Relaxed structures from a DFT study of a vacancy of B in free-standing monolayer h-BN

They can include metastable forms and reference structures, such as a clean host or a free molecule. Learned potentials proposed many of the starting structures, and made any amorphous part.

A slab (B80N81, charge -2, net moment 1 μB), relaxed in r2SCAN+rVV10:
161
Lattice="22.4948 0 0 -11.2474 19.4811 0 0 0 16" pbc="T T F"
N 9.889 18.697 7.39
B 9.954 17.383 7.781
B 8.784 19.411 7.783
N 20.01 1.41 8.008
N 11.227 16.624 8.003
N 17.498 1.432 8.129
B 18.789 2.125 8.104
N 9.989 14.438 8.121
B 11.235 15.209 8.099
N 8.716 16.579 8.062
B 7.488 17.31 8.118
N 7.469 18.74 8.066
B 16.267 2.149 8.205
N 16.254 3.601 8.219
N 18.759 3.59 8.194
B 17.52 4.307 8.219
N 11.245 12.276 8.212
N 13.744 12.277 8.247
B 9.995 13.013 8.197
B 12.49 13.019 8.214
N 12.489 14.45 8.189
B -8.763 15.188 8.248
B 8.736 15.17 8.152
N 6.224 16.581 8.248
B 12.442 17.394 8.246
B 6.258 19.461 8.158
N 14.999 1.437 8.274
B 21.285 2.077 8.25
B 13.758 2.158 8.319
N -1.238 3.586 8.291
N 13.753 3.605 8.303
B -2.475 4.297 8.25
B 12.507 4.327 8.34
B 15.012 4.32 8.262
N -2.492 5.762 8.29
N 12.503 5.773 8.323
N 15.003 5.77 8.267
N 17.505 5.764 8.25
B -3.736 6.479 8.279
B 11.254 6.497 8.348
B 13.756 6.493 8.289
B 16.259 6.485 8.261
N -3.746 7.932 8.304
N 11.252 7.941 8.321
N 13.751 7.939 8.28
N 16.251 7.935 8.273
B -4.994 8.654 8.293
B -2.497 8.651 8.345
B 10.001 8.667 8.335
B 12.501 8.666 8.287
B 15.002 8.661 8.273
N -4.999 10.101 8.309
N 9.999 10.107 8.296
N 12.498 10.108 8.263
N 14.997 10.106 8.272
B -6.249 10.829 8.293
B -3.751 10.822 8.345
B 8.748 10.836 8.31
B 11.248 10.84 8.256
B 13.746 10.838 8.258
N -6.251 12.271 8.304
N 8.744 12.27 8.265
B -7.505 13.006 8.277
B -5.004 12.993 8.346
B 7.493 12.995 8.296
N -7.503 14.442 8.29
N 7.482 14.423 8.256
B 6.24 15.15 8.293
N -8.761 16.615 8.289
B 4.993 17.309 8.297
N 4.985 18.749 8.263
B 3.753 19.472 8.304
N 12.501 1.441 8.379
B 11.254 2.163 8.412
N 11.254 3.608 8.393
B 0.002 4.302 8.402
B 10.003 4.33 8.425
N 0.002 5.769 8.404
N 10.004 5.776 8.399
B -1.245 6.479 8.353
B 8.752 6.498 8.422
N -1.25 7.934 8.37
N 1.248 7.937 8.445
N 8.752 7.942 8.388
B -0.002 8.651 8.413
B 7.5 8.664 8.404
N -2.501 10.099 8.364
N -0.004 10.099 8.422
N 4.996 10.102 8.434
N 7.498 10.105 8.37
B -1.253 10.819 8.401
B 1.245 10.819 8.441
B 3.745 10.821 8.44
B 6.246 10.826 8.39
N -3.752 12.265 8.366
N -1.255 12.263 8.418
N 1.243 12.262 8.445
N 3.741 12.261 8.43
N 6.241 12.263 8.364
B -2.505 12.986 8.403
B -0.006 12.984 8.438
B 2.493 12.984 8.438
B 4.993 12.986 8.39
N -5.001 14.432 8.373
N -2.503 14.428 8.425
N -0.007 14.426 8.448
N 2.489 14.424 8.433
N 4.985 14.422 8.369
B -1.256 15.15 8.446
B 1.244 15.148 8.441
B 3.742 15.148 8.395
B -6.259 15.163 8.354
B -3.756 15.153 8.417
N -6.251 16.598 8.406
N -3.75 16.593 8.45
N 1.242 16.59 8.436
N 3.735 16.587 8.373
B -7.52 17.332 8.402
B -0.004 17.314 8.448
B 2.496 17.312 8.397
N -0.001 18.757 8.442
N 2.493 18.754 8.373
B 1.252 19.477 8.4
B 2.467 0.001 8.545
B 4.993 -0.001 8.531
B 7.497 -0.001 8.506
B 9.998 -0.002 8.464
N 7.508 1.444 8.524
N 10.004 1.443 8.46
N 0.026 1.474 8.503
B 1.235 2.136 8.547
B 8.751 2.164 8.489
N 1.261 3.618 8.501
N 6.258 3.613 8.548
N 8.756 3.61 8.478
B 2.496 4.324 8.529
B 7.5 4.33 8.502
N 2.504 5.78 8.499
N 5.005 5.779 8.52
N 7.505 5.777 8.475
B 1.247 6.484 8.451
B 3.747 6.493 8.501
B 6.25 6.496 8.484
N 3.75 7.941 8.477
N 6.252 7.942 8.452
B 2.496 8.654 8.46
B 4.998 8.659 8.456
N 2.495 10.1 8.452
N -1.253 16.592 8.459
B -5.009 17.318 8.455
B -2.505 17.315 8.466
N -9.957 18.766 8.498
N -7.483 18.764 8.502
N -4.99 18.759 8.503
N -2.496 18.758 8.484
N 5.013 1.447 8.577
N 2.523 1.456 8.61
B 3.743 2.161 8.594
B 6.248 2.163 8.553
N 3.76 3.618 8.576
B 4.997 4.329 8.551

A slab (B80N81, charge -2, net moment 1 μB), relaxed in HSE06:
161
Lattice="22.4557 0 0 -11.2278 19.4472 0 0 0 16" pbc="T T F"
N 9.867 18.66 7.386
B 9.934 17.35 7.783
B 8.765 19.375 7.776
N 19.976 1.406 8.003
N 11.206 16.598 8.016
N 17.468 1.429 8.125
B 18.757 2.12 8.102
N 9.972 14.414 8.133
B 11.214 15.185 8.113
N 8.698 16.548 8.059
B 7.472 17.279 8.109
N 7.452 18.706 8.054
B 6.245 19.427 8.149
B 16.239 2.145 8.203
B 21.251 2.071 8.244
N 16.226 3.594 8.221
N 18.727 3.583 8.195
B 17.49 4.299 8.222
N 11.226 12.255 8.225
B 9.977 12.991 8.208
B 12.468 12.998 8.229
N 12.466 14.427 8.206
B 8.719 15.142 8.155
N 6.211 16.551 8.24
N 14.973 1.435 8.271
B 13.734 2.154 8.317
N -1.235 3.576 8.291
N 13.73 3.599 8.304
B -2.47 4.288 8.252
B 12.486 4.32 8.341
B 14.987 4.313 8.264
N -2.487 5.75 8.294
N 12.482 5.764 8.327
N 14.978 5.76 8.271
N 17.475 5.753 8.255
B -3.729 6.466 8.283
B 13.733 6.482 8.294
B 16.232 6.474 8.266
N -3.739 7.917 8.309
N 11.232 7.928 8.326
N 13.727 7.926 8.286
N 16.223 7.921 8.279
B -4.985 8.639 8.299
B -2.493 8.635 8.349
B 14.976 8.647 8.28
B 9.984 8.653 8.341
B 12.48 8.652 8.294
N -4.99 10.084 8.315
N 9.982 10.091 8.304
N 12.477 10.091 8.273
N 14.971 10.089 8.28
B -6.239 10.811 8.301
B 8.733 10.817 8.318
B 11.228 10.822 8.266
B 13.722 10.82 8.269
N 8.729 12.249 8.273
N -6.241 12.25 8.314
N 13.719 12.257 8.26
B -7.492 12.985 8.29
B 7.479 12.972 8.301
N -7.491 14.419 8.305
N 7.468 14.397 8.259
B 6.228 15.123 8.29
B -8.749 15.165 8.265
N -8.748 16.59 8.307
B 4.983 17.279 8.288
B 12.419 17.368 8.26
N 4.974 18.716 8.256
B 3.745 19.439 8.299
N 12.479 1.439 8.376
B 11.235 2.159 8.41
N 11.235 3.602 8.393
B 0.003 4.293 8.402
B 9.987 4.323 8.425
N 0.002 5.757 8.407
N 9.987 5.766 8.401
B -1.242 6.467 8.356
B 8.737 6.487 8.424
B 11.235 6.486 8.351
N -1.247 7.919 8.374
N 1.246 7.922 8.446
N 8.737 7.929 8.392
B -0.002 8.636 8.415
B 7.487 8.65 8.408
N -2.497 10.081 8.368
N -0.004 10.081 8.423
N 4.987 10.084 8.435
N 7.485 10.088 8.375
B -3.744 10.803 8.35
B -1.251 10.799 8.403
B 1.242 10.799 8.441
B 3.738 10.802 8.441
B 6.235 10.807 8.393
N -3.746 12.244 8.37
N -1.253 12.241 8.418
N 1.24 12.24 8.444
N 3.734 12.24 8.429
N 6.23 12.241 8.367
B -4.996 12.971 8.354
B -2.501 12.964 8.405
B -0.006 12.961 8.437
B 2.488 12.961 8.436
B 4.983 12.963 8.39
N -4.994 14.407 8.381
N -2.5 14.403 8.427
N -0.008 14.401 8.445
N 2.484 14.399 8.428
N 4.975 14.396 8.366
B -6.249 15.138 8.366
B -3.75 15.127 8.421
B -1.254 15.123 8.444
B 1.241 15.122 8.437
B 3.735 15.121 8.389
N -6.241 16.57 8.419
N 1.239 16.561 8.43
N 3.727 16.557 8.366
B -7.508 17.303 8.417
B -0.004 17.283 8.444
B 2.49 17.281 8.39
N -0.001 18.724 8.438
N 2.488 18.721 8.367
B 1.249 19.443 8.395
B 4.985 0 8.54
B 7.484 -0.001 8.508
B 9.981 -0.002 8.462
N 7.495 1.442 8.525
N 9.987 1.441 8.457
N 0.032 1.466 8.488
B 1.236 2.134 8.543
B 8.736 2.161 8.488
N 1.26 3.612 8.502
N 6.248 3.607 8.549
N 8.741 3.605 8.477
B 2.492 4.317 8.531
B 7.488 4.323 8.503
N 2.5 5.77 8.501
N 4.997 5.77 8.521
N 7.492 5.768 8.476
B 1.245 6.472 8.453
B 3.741 6.482 8.503
B 6.239 6.486 8.485
N 3.743 7.927 8.478
N 6.241 7.928 8.454
B 2.491 8.639 8.461
B 4.989 8.644 8.458
N 2.49 10.082 8.452
N -3.744 16.565 8.454
N -1.251 16.563 8.457
B -5 17.289 8.463
B -2.501 17.285 8.467
N -9.943 18.742 8.506
N -7.47 18.733 8.515
N -4.981 18.727 8.509
N -2.491 18.726 8.484
B 2.466 0.003 8.554
N 5.006 1.445 8.583
N 2.521 1.456 8.614
B 3.739 2.159 8.598
B 6.238 2.16 8.555
N 3.755 3.613 8.578
B 4.99 4.322 8.552

A slab (B80N81, charge +1, net moment 2 μB), relaxed in HSE06:
161
Lattice="22.4557 0 0 -11.2278 19.4472 0 0 0 16" pbc="T T F"
N 0.02 1.602 7.911
B 1.291 2.187 7.946
N -1.247 3.616 7.947
N 1.262 3.63 7.949
B 0.006 4.334 7.945
N -2.495 5.768 7.948
N 0.002 5.772 7.946
B -3.743 6.486 7.949
B -1.249 6.489 7.946
N -3.743 7.925 7.944
N -1.248 7.928 7.944
N 16.219 7.923 7.947
B -4.992 8.644 7.943
B -2.496 8.648 7.943
B 0.001 8.647 7.948
B 14.972 8.641 7.946
N -4.991 10.084 7.938
N -2.496 10.086 7.941
N -0.001 10.087 7.949
N 12.477 10.079 7.947
N 14.971 10.082 7.94
B -6.238 10.805 7.937
B -3.743 10.805 7.939
B -1.25 10.806 7.946
B 13.723 10.799 7.941
N -6.238 12.244 7.934
N -3.744 12.246 7.939
N -1.25 12.246 7.948
N 13.724 12.239 7.937
B -7.485 12.962 7.934
B -4.993 12.965 7.936
B -2.497 12.967 7.945
B 12.476 12.955 7.943
N -7.486 14.404 7.934
N -4.992 14.406 7.938
N -2.497 14.407 7.948
N 12.475 14.393 7.942
B -6.239 15.127 7.938
B -3.744 15.126 7.945
B 13.719 15.118 7.939
N -8.733 16.561 7.945
N -6.24 16.567 7.943
B -7.487 17.287 7.947
B -4.992 17.287 7.95
N -9.876 18.667 7.95
B 2.504 0.031 7.959
B 4.996 0.007 7.96
B 7.488 0.001 7.963
B 9.98 0 7.97
B 12.474 0.001 7.982
B 14.967 -0.002 7.996
B 17.456 -0.001 8.01
B 19.946 0.016 8.024
N 5.001 1.446 7.968
N 7.491 1.442 7.967
N 9.983 1.441 7.971
N 12.476 1.44 7.98
N 14.969 1.44 7.99
N 17.462 1.44 7.997
N 19.952 1.445 7.984
N 2.519 1.46 7.965
B 3.764 2.175 7.968
B 6.247 2.165 7.968
B 8.737 2.163 7.969
B 11.23 2.16 7.974
B 13.721 2.16 7.982
B 16.215 2.162 7.988
B 18.706 2.164 7.981
B 21.185 2.166 7.952
N 3.755 3.614 7.964
N 6.245 3.606 7.968
N 8.737 3.602 7.969
N 11.23 3.601 7.971
N 13.724 3.601 7.975
N 16.218 3.601 7.975
N 18.711 3.604 7.964
B -2.499 4.33 7.953
B 2.51 4.34 7.956
B 5.002 4.332 7.966
B 7.493 4.324 7.968
B 9.983 4.321 7.969
B 12.477 4.322 7.97
B 14.971 4.321 7.97
B 17.462 4.324 7.964
N 2.502 5.776 7.955
N 4.996 5.769 7.964
N 7.49 5.764 7.966
N 9.983 5.762 7.966
N 12.478 5.761 7.964
N 14.972 5.762 7.961
N 17.466 5.763 7.955
B 1.252 6.493 7.951
B 3.75 6.491 7.96
B 6.243 6.486 7.965
B 8.737 6.484 7.965
B 11.231 6.48 7.963
B 13.723 6.481 7.959
B 16.218 6.484 7.954
N 1.248 7.929 7.951
N 3.745 7.929 7.96
N 6.24 7.925 7.964
N 8.735 7.922 7.963
N 11.23 7.92 7.958
N 13.725 7.921 7.952
B 2.496 8.648 7.956
B 4.993 8.647 7.963
B 7.488 8.641 7.965
B 9.981 8.639 7.96
B 12.477 8.641 7.952
N 2.494 10.087 7.959
N 4.989 10.084 7.966
N 7.485 10.081 7.966
N 9.981 10.079 7.959
B 1.247 10.807 7.956
B 3.742 10.804 7.965
B 6.236 10.8 7.969
B 8.732 10.798 7.964
B 11.229 10.796 7.952
N 1.245 12.246 7.961
N 3.739 12.244 7.972
N 6.233 12.239 7.976
N 8.729 12.236 7.969
N 11.227 12.236 7.951
B -0.002 12.965 7.957
B 2.492 12.964 7.97
B 4.987 12.962 7.979
B 7.481 12.954 7.978
B 9.977 12.95 7.964
N -0.003 14.406 7.962
N 2.492 14.405 7.977
N 4.985 14.401 7.989
N 7.476 14.393 7.99
N 9.975 14.389 7.972
B -1.251 15.126 7.957
B 1.245 15.126 7.973
B 3.739 15.122 7.988
B 6.231 15.117 7.997
B 8.724 15.104 7.992
B 11.226 15.1 7.96
N 8.715 16.539 8.012
N 11.222 16.536 7.972
N -3.744 16.567 7.95
N -1.25 16.567 7.962
N 1.245 16.566 7.978
N 3.738 16.564 7.995
N 6.23 16.559 8.009
B 9.979 17.237 8.017
B -2.497 17.288 7.959
B -0.001 17.286 7.972
B 2.49 17.285 7.988
B 4.984 17.284 8.004
B 7.477 17.274 8.018
B 12.452 17.263 7.958
N -7.48 18.73 7.955
N -4.989 18.728 7.958
N -2.495 18.727 7.964
N -0.001 18.727 7.975
N 2.493 18.726 7.989
N 4.985 18.724 8.006
N 7.473 18.719 8.023
N 9.851 18.629 8.089

A slab (B80N81, charge -1, net moment 2 μB), relaxed in HSE06:
161
Lattice="22.4557 0 0 -11.2278 19.4472 0 0 0 16" pbc="T T F"
N 11.227 3.6 15.947
N 13.721 3.601 15.949
B 9.979 4.32 15.946
B 12.475 4.32 15.943
B 14.972 4.32 15.946
N 9.979 5.762 15.942
N 12.474 5.762 15.936
N 14.969 5.762 15.937
N 17.464 5.764 15.944
B -3.741 6.481 15.946
B 8.731 6.482 15.946
B 11.227 6.482 15.937
B 13.723 6.482 15.933
B 16.219 6.481 15.937
N -3.743 7.925 15.942
N 8.732 7.923 15.948
N 11.227 7.922 15.936
N 13.722 7.923 15.93
N 16.217 7.923 15.932
B -4.99 8.643 15.937
B -2.495 8.643 15.948
B 9.979 8.644 15.944
B 12.475 8.644 15.934
B 14.971 8.643 15.931
N -4.99 10.084 15.938
N -2.495 10.085 15.949
N 9.979 10.083 15.949
N 12.475 10.083 15.937
N 14.971 10.083 15.932
B -6.238 10.805 15.937
B -3.743 10.804 15.945
B 11.227 10.806 15.947
B 13.723 10.806 15.937
N -6.236 12.243 15.942
N -3.742 12.244 15.949
N 13.724 12.242 15.944
B -7.485 12.967 15.946
B -4.99 12.965 15.948
B 2.472 0.004 15.971
B 19.982 0.004 15.985
N 2.506 1.447 15.97
N 4.995 1.44 15.964
N 7.487 1.439 15.959
N 9.98 1.439 15.958
N 12.474 1.439 15.962
N 14.967 1.439 15.969
N 17.459 1.44 15.975
N 19.947 1.447 15.978
N -0.001 1.505 15.975
B 1.24 2.139 15.971
B 21.214 2.139 15.973
B 3.737 2.157 15.966
B 6.233 2.158 15.96
B 8.73 2.159 15.956
B 11.227 2.159 15.955
B 13.724 2.158 15.96
B 16.22 2.158 15.966
B 18.717 2.157 15.972
N -1.251 3.608 15.966
N 1.249 3.608 15.967
N 3.745 3.605 15.964
N 6.238 3.602 15.958
N 8.733 3.601 15.951
N 16.215 3.602 15.955
N 18.709 3.605 15.962
B -2.491 4.318 15.96
B -0.001 4.315 15.965
B 2.489 4.318 15.965
B 4.985 4.319 15.96
B 7.482 4.32 15.953
B 17.468 4.319 15.953
N -2.496 5.766 15.953
N -0.001 5.767 15.96
N 2.495 5.766 15.963
N 4.99 5.764 15.959
N 7.484 5.762 15.951
B -1.247 6.481 15.956
B 1.245 6.481 15.962
B 3.739 6.481 15.962
B 6.234 6.481 15.956
N -1.248 7.926 15.954
N 1.246 7.926 15.962
N 3.741 7.925 15.964
N 6.236 7.923 15.958
B -0.001 8.643 15.959
B 2.493 8.643 15.965
B 4.988 8.643 15.964
B 7.483 8.643 15.956
N -0.001 10.085 15.962
N 2.494 10.085 15.969
N 4.988 10.084 15.97
N 7.483 10.083 15.962
B -1.248 10.804 15.957
B 1.246 10.804 15.968
B 3.741 10.804 15.973
B 6.236 10.805 15.97
B 8.731 10.806 15.96
N -1.248 12.244 15.962
N 1.246 12.244 15.974
N 3.74 12.244 15.98
N 6.234 12.243 15.979
N 8.73 12.242 15.969
N 11.227 12.242 15.955
B -2.496 12.964 15.957
B -0.001 12.964 15.97
B 2.494 12.964 15.98
B 4.989 12.965 15.984
B 7.484 12.967 15.979
B 9.979 12.968 15.967
B 12.475 12.968 15.954
N -7.482 14.402 15.953
N -4.988 14.403 15.953
N -2.494 14.404 15.961
N -0.001 14.404 15.973
N 2.492 14.404 15.984
N 4.986 14.403 15.99
N 7.48 14.402 15.987
N 9.977 14.4 15.976
N 12.477 14.4 15.962
B -8.734 15.131 15.96
B -6.239 15.127 15.955
B -3.743 15.125 15.959
B -1.248 15.125 15.968
B 1.247 15.125 15.98
B 3.742 15.125 15.989
B 6.237 15.127 15.991
B 8.732 15.131 15.985
B 11.227 15.131 15.972
N -8.728 16.56 15.966
N -6.234 16.563 15.96
N -3.74 16.564 15.961
N -1.247 16.564 15.969
N 1.246 16.564 15.98
N 3.739 16.564 15.99
N 6.232 16.563 15.994
N 8.726 16.559 15.989
N 11.227 16.551 15.978
B -7.491 17.289 15.964
B -4.993 17.285 15.961
B -2.497 17.285 15.965
B -0.001 17.285 15.973
B 2.495 17.285 15.983
B 4.991 17.285 15.991
B 7.489 17.289 15.992
B 9.994 17.302 15.985
B 12.46 17.302 15.973
N -9.925 18.694 15.975
N -7.478 18.725 15.967
N -4.987 18.724 15.963
N -2.494 18.725 15.963
N -0.001 18.725 15.969
N 2.492 18.725 15.978
N 4.985 18.724 15.986
N 7.476 18.725 15.989
N 9.923 18.694 15.987
B -6.244 19.444 15.964
B -3.746 19.445 15.961
B -1.249 19.445 15.963
B 1.247 19.445 15.97
B 3.744 19.445 15.978
B 6.242 19.444 15.984

A slab (B80N81, charge -1), relaxed in HSE06:
161
Lattice="22.4557 0 0 -11.2278 19.4472 0 0 0 16" pbc="T T F"
N 0.084 1.514 7.617
B 1.263 2.196 7.746
B -1.174 2.107 7.817
N -1.219 3.594 7.829
N 1.277 3.652 7.796
B 0.015 4.329 7.817
B 2.406 0.053 7.939
N 2.514 1.478 7.854
N 4.992 1.452 7.941
B 3.745 2.179 7.889
N 3.759 3.625 7.875
N 6.247 3.608 7.95
N 18.743 3.58 7.929
B -2.462 4.301 7.882
B 2.51 4.349 7.851
B 4.998 4.332 7.921
N 17.483 5.75 7.944
N -2.481 5.757 7.891
N 0.008 5.78 7.856
N 2.508 5.791 7.887
N 5 5.775 7.941
B -3.726 6.473 7.925
B -1.24 6.485 7.886
B 1.252 6.495 7.887
B 3.751 6.497 7.931
N -3.738 7.921 7.941
N -1.247 7.932 7.919
N 1.248 7.938 7.928
B -2.494 8.647 7.942
B -0.002 8.651 7.938
B 4.948 0.013 7.965
B 7.465 0.003 7.995
B 9.974 -0.001 8.022
N 7.485 1.444 7.983
N 9.984 1.439 8.012
N 12.486 1.436 8.035
N 20.015 1.409 7.995
B 16.253 2.143 8.036
B 18.773 2.126 7.995
B 6.235 2.165 7.957
B 8.734 2.159 7.995
B 11.237 2.155 8.019
B 13.743 2.15 8.034
N 8.741 3.6 7.992
N 11.239 3.596 8.012
N 13.74 3.592 8.015
N 16.241 3.588 7.995
B 7.492 4.322 7.977
B 9.99 4.317 8.005
B 12.492 4.312 8.012
B 14.995 4.307 7.999
B 17.498 4.3 7.955
N 7.494 5.764 7.988
N 9.991 5.758 8.012
N 12.489 5.754 8.011
N 14.986 5.752 7.988
B 6.245 6.486 7.979
B 8.741 6.479 8.012
B 11.24 6.475 8.02
B 13.739 6.473 8.004
B 16.237 6.47 7.97
N 3.746 7.937 7.967
N 6.242 7.926 8.009
N 8.739 7.919 8.035
N 11.237 7.916 8.035
N 13.733 7.915 8.013
N 16.227 7.916 7.978
B -4.984 8.641 7.968
B 4.992 8.648 8.007
B 7.489 8.64 8.04
B 9.987 8.637 8.049
B 12.484 8.637 8.033
B 14.98 8.638 8.002
B 2.494 8.652 7.966
N -4.993 10.087 7.985
N -2.501 10.091 7.968
N -0.006 10.093 7.974
N 2.49 10.092 8.004
N 4.987 10.085 8.043
N 14.973 10.081 8.017
B -6.241 10.81 8.008
B -3.749 10.811 7.985
B -1.255 10.811 7.982
B 1.241 10.81 8.003
B 3.738 10.806 8.041
B 13.725 10.803 8.042
N -6.248 12.254 8.02
N -3.754 12.254 8.003
N -1.259 12.253 8.007
N 1.237 12.25 8.033
B -5.004 12.978 8.015
B -2.508 12.974 8.011
B -0.011 12.971 8.028
B 14.957 12.981 8.041
N -7.508 14.424 8.045
N -5.01 14.419 8.021
N -2.511 14.414 8.022
N -0.013 14.411 8.044
B -6.264 15.146 8.028
B -3.763 15.137 8.02
B -1.262 15.132 8.034
N -6.271 16.585 8.016
N -3.764 16.577 8.016
N -1.261 16.572 8.035
B -7.535 17.315 8.014
B -5.021 17.299 8.007
B -2.513 17.292 8.021
B -0.009 17.288 8.048
N -5.018 18.737 7.989
N -2.508 18.731 8.013
N -0.004 18.727 8.041
N -10.042 18.762 8.006
N -7.539 18.751 7.972
B 1.252 19.443 8.05
N 14.99 1.432 8.053
N 17.498 1.425 8.061
N 7.484 10.078 8.073
N 9.983 10.075 8.077
N 12.48 10.077 8.052
B 6.235 10.799 8.077
B 8.733 10.796 8.093
B 11.23 10.798 8.078
N 3.733 12.244 8.073
N 6.227 12.234 8.11
N 8.726 12.229 8.127
N 11.226 12.233 8.103
N 13.72 12.243 8.056
B 2.486 12.967 8.064
B 4.982 12.961 8.106
B 7.476 12.95 8.137
B 9.975 12.952 8.135
B 12.47 12.964 8.086
N 2.483 14.406 8.083
N 4.977 14.397 8.131
N 12.466 14.398 8.097
B 1.237 15.128 8.066
B 3.735 15.123 8.112
B 11.214 15.114 8.147
B 13.691 15.155 8.067
N -8.781 16.601 8.054
N 1.239 16.567 8.069
N 3.735 16.561 8.116
B 2.493 17.284 8.087
B 4.992 17.279 8.139
B 12.385 17.337 8.08
N 2.499 18.723 8.075
N 5.002 18.717 8.117
B 3.759 19.438 8.082
B 6.272 19.429 8.119
N 7.467 14.38 8.168
N 9.968 14.38 8.171
B 6.229 15.116 8.162
B 8.717 15.099 8.191
N 8.704 16.517 8.231
N 11.205 16.531 8.169
N 6.226 16.551 8.176
B 7.486 17.27 8.204
N 7.507 18.706 8.176
B 8.816 19.412 8.181
B 9.957 17.256 8.27
N 9.959 18.62 8.383

A slab (B80N81, charge -2, net moment 1 μB), relaxed in HSE06:
161
Lattice="22.4557 0 0 -11.2278 19.4472 0 0 0 16" pbc="T T F"
N 2.475 1.431 7.944
N -0.046 1.516 7.938
B 1.175 2.133 7.946
B 12.478 -0.002 7.971
B 14.979 0 7.982
B 17.483 0.004 7.989
B 20.005 0.028 7.984
N 4.982 1.432 7.95
N 7.48 1.435 7.951
N 9.977 1.437 7.954
N 12.472 1.439 7.962
N 14.966 1.441 7.974
N 17.457 1.447 7.98
N 19.944 1.471 7.971
B 3.695 2.135 7.95
B 6.213 2.147 7.952
B -1.218 2.184 7.958
B 8.72 2.153 7.954
B 11.223 2.156 7.959
B 13.724 2.158 7.969
B 16.224 2.161 7.978
B 18.724 2.167 7.978
N 1.241 3.631 7.963
N 3.731 3.6 7.959
N 6.229 3.596 7.958
N 8.726 3.597 7.959
N 11.222 3.598 7.964
N 13.717 3.601 7.973
N 16.211 3.607 7.983
N 18.701 3.623 7.984
N -1.27 3.661 7.974
B -2.498 4.345 7.988
B -0.006 4.333 7.977
B 2.475 4.32 7.97
B 4.966 4.308 7.966
B 7.468 4.312 7.966
B 9.97 4.315 7.969
B 12.471 4.318 7.976
B 14.971 4.32 7.985
B 17.468 4.326 7.991
N -2.505 5.796 8.005
N -0.004 5.793 7.997
N 2.492 5.779 7.99
N 4.983 5.762 7.985
N 7.478 5.758 7.984
N 9.974 5.758 7.986
N 12.47 5.759 7.993
N 14.965 5.764 8.001
N 17.459 5.775 8.007
B -3.745 6.496 8.016
B -1.248 6.497 8.011
B 1.244 6.492 8.004
B 3.734 6.483 7.998
B 6.225 6.475 7.995
B 8.723 6.476 7.996
B 11.222 6.478 8.001
B 13.72 6.48 8.008
B 16.217 6.484 8.014
N -3.745 7.939 8.035
N -1.248 7.944 8.031
N 1.249 7.941 8.025
N 3.742 7.931 8.021
N 6.234 7.922 8.018
N 8.728 7.918 8.019
N 11.223 7.918 8.023
N 13.72 7.92 8.029
N 16.216 7.927 8.034
B -4.99 8.648 8.042
B 2.495 8.65 8.032
B 4.987 8.644 8.029
B 7.479 8.64 8.029
B 9.975 8.639 8.032
B 12.473 8.64 8.036
B 14.97 8.642 8.04
B -2.494 8.652 8.041
B 0.002 8.653 8.036
N 2.498 10.094 8.048
N 4.99 10.087 8.047
N 7.482 10.08 8.048
B -4.983 12.962 8.05
B -2.488 12.967 8.047
B 0.007 12.97 8.047
N -7.463 14.38 8.04
N -4.974 14.396 8.034
N -2.483 14.404 8.031
N 0.008 14.408 8.033
N 2.5 14.409 8.039
N 4.993 14.408 8.047
N 12.487 14.381 8.046
B -8.716 15.11 8.031
B -6.228 15.119 8.025
B -3.735 15.123 8.02
B -1.24 15.127 8.02
B 1.255 15.129 8.026
B 3.751 15.131 8.034
B 6.248 15.134 8.041
B 8.743 15.134 8.042
B 11.237 15.126 8.036
N -8.697 16.517 8.004
N -6.216 16.549 8
N 11.244 16.529 8.012
N -3.729 16.559 7.997
N -1.239 16.565 7.998
N 1.253 16.567 8.005
N 3.747 16.568 8.016
N 6.243 16.568 8.024
N 8.739 16.558 8.023
B -9.952 17.294 7.987
B -7.483 17.277 7.989
B -4.987 17.28 7.987
B -2.491 17.284 7.986
B 0.005 17.286 7.991
B 2.503 17.288 8.001
B 5.003 17.291 8.011
B 7.508 17.298 8.014
B 10.024 17.301 8.007
N -9.946 18.646 7.951
N -7.471 18.708 7.965
N -4.981 18.717 7.966
N -2.49 18.722 7.966
N 0.003 18.726 7.971
N 2.497 18.727 7.982
N 4.991 18.728 7.993
N 7.488 18.734 7.995
N 9.927 18.688 7.988
B -8.801 19.404 7.951
B -6.255 19.431 7.959
B -3.749 19.44 7.96
B -1.249 19.444 7.962
N -4.986 10.086 8.055
N -2.491 10.094 8.053
N 0.004 10.097 8.05
N 9.977 10.077 8.051
N 12.475 10.076 8.053
N 14.973 10.079 8.055
B -6.234 10.801 8.057
B -3.738 10.807 8.055
B -1.243 10.811 8.053
B 1.252 10.811 8.051
B 3.745 10.809 8.051
B 6.238 10.806 8.053
B 8.731 10.803 8.055
B 11.227 10.802 8.056
B 13.725 10.8 8.058
N -6.226 12.234 8.058
N -3.733 12.244 8.054
N 3.746 12.25 8.056
N 6.238 12.245 8.059
N 8.731 12.237 8.062
N 11.229 12.232 8.062
N 13.731 12.231 8.061
N -1.24 12.25 8.052
N 1.253 12.252 8.053
B -7.476 12.955 8.054
B 2.501 12.97 8.05
B 4.995 12.971 8.055
B 7.489 12.969 8.058
B 9.983 12.966 8.059
B 12.48 12.961 8.057
N 7.486 14.402 8.051
N 9.981 14.39 8.05
